Relaxed structures: P63mc CdS(10-10) on P-421m BaTe3(100)

4 cells of CdS(10-10) on 3 of BaTe3(100), with [1-210] along [010]; the film is strained by −1.8% and −4.0% in the plane and +3.4% along its normal. The learned potential PET-MAD placed the film on the substrate, for up to three pairs of terminations. DFT then relaxed up to 6 Å on each side of the interface, with the rest of the substrate held and the rest of the film rigid, and the same atoms of each slab alone.

The strained slab of P63mc CdS(10-10) alone (48 Cd and 48 S atoms), relaxed in r2SCAN+rVV10:
96
Lattice="0 7.9709 0 -13.2792 0 0 0 0 33.6" pbc="T T F"
S -13.159 2.735 6.648
S -6.519 2.735 6.648
S -13.159 6.721 6.648
S -6.519 6.721 6.648
Cd -10.92 2.737 7.489
Cd -4.281 2.737 7.489
Cd -10.92 6.723 7.489
Cd -4.281 6.723 7.489
Cd -7.132 0.743 8.021
Cd -0.493 0.743 8.021
Cd -7.132 4.728 8.021
Cd -0.493 4.728 8.021
S -9.681 0.745 8.261
S -3.041 0.745 8.261
S -9.681 4.731 8.261
S -3.041 4.731 8.261
S -13.004 0.737 10.497
S -6.365 0.737 10.497
S -13.004 4.722 10.497
S -6.365 4.722 10.497
Cd -10.49 0.744 10.662
Cd -3.85 0.744 10.662
Cd -10.49 4.73 10.662
Cd -3.85 4.73 10.662
S -9.624 2.739 11.902
Cd -7.096 2.726 11.862
S -2.985 2.739 11.902
Cd -0.457 2.726 11.862
S -9.624 6.724 11.902
Cd -7.096 6.712 11.862
S -2.985 6.724 11.902
Cd -0.457 6.712 11.862
S -12.941 2.734 14.26
Cd -10.415 2.731 14.3
S -6.301 2.734 14.26
Cd -3.776 2.731 14.3
S -12.941 6.72 14.26
Cd -10.415 6.716 14.3
S -6.301 6.72 14.26
Cd -3.776 6.716 14.3
S -9.624 0.746 15.619
Cd -7.096 0.734 15.579
S -2.985 0.746 15.619
Cd -0.457 0.734 15.579
S -9.624 4.731 15.619
Cd -7.096 4.719 15.579
S -2.985 4.731 15.619
Cd -0.457 4.719 15.579
S -12.941 0.742 17.976
Cd -10.415 0.738 18.017
S -6.301 0.742 17.976
Cd -3.776 0.738 18.017
S -12.941 4.727 17.976
Cd -10.415 4.724 18.017
S -6.301 4.727 17.976
Cd -3.776 4.724 18.017
S -9.624 2.739 19.335
Cd -7.096 2.726 19.295
S -2.985 2.739 19.335
Cd -0.457 2.726 19.295
S -9.624 6.724 19.335
Cd -7.096 6.712 19.295
S -2.985 6.724 19.335
Cd -0.457 6.712 19.295
S -12.941 2.734 21.693
Cd -10.415 2.731 21.733
S -6.301 2.734 21.693
Cd -3.776 2.731 21.733
S -12.941 6.72 21.693
Cd -10.415 6.716 21.733
S -6.301 6.72 21.693
Cd -3.776 6.716 21.733
Cd -7.167 0.74 22.934
Cd -0.528 0.74 22.934
Cd -7.167 4.726 22.934
Cd -0.528 4.726 22.934
S -9.683 0.74 23.098
S -3.043 0.74 23.098
S -9.683 4.726 23.098
S -3.043 4.726 23.098
S -12.998 0.742 25.339
S -6.358 0.742 25.339
S -12.998 4.727 25.339
S -6.358 4.727 25.339
Cd -10.449 0.741 25.575
Cd -3.809 0.741 25.575
Cd -10.449 4.727 25.575
Cd -3.809 4.727 25.575
Cd -7.597 2.734 26.108
Cd -0.957 2.734 26.108
Cd -7.597 6.719 26.108
Cd -0.957 6.719 26.108
S -9.835 2.734 26.952
S -3.195 2.734 26.952
S -9.835 6.72 26.952
S -3.195 6.72 26.952
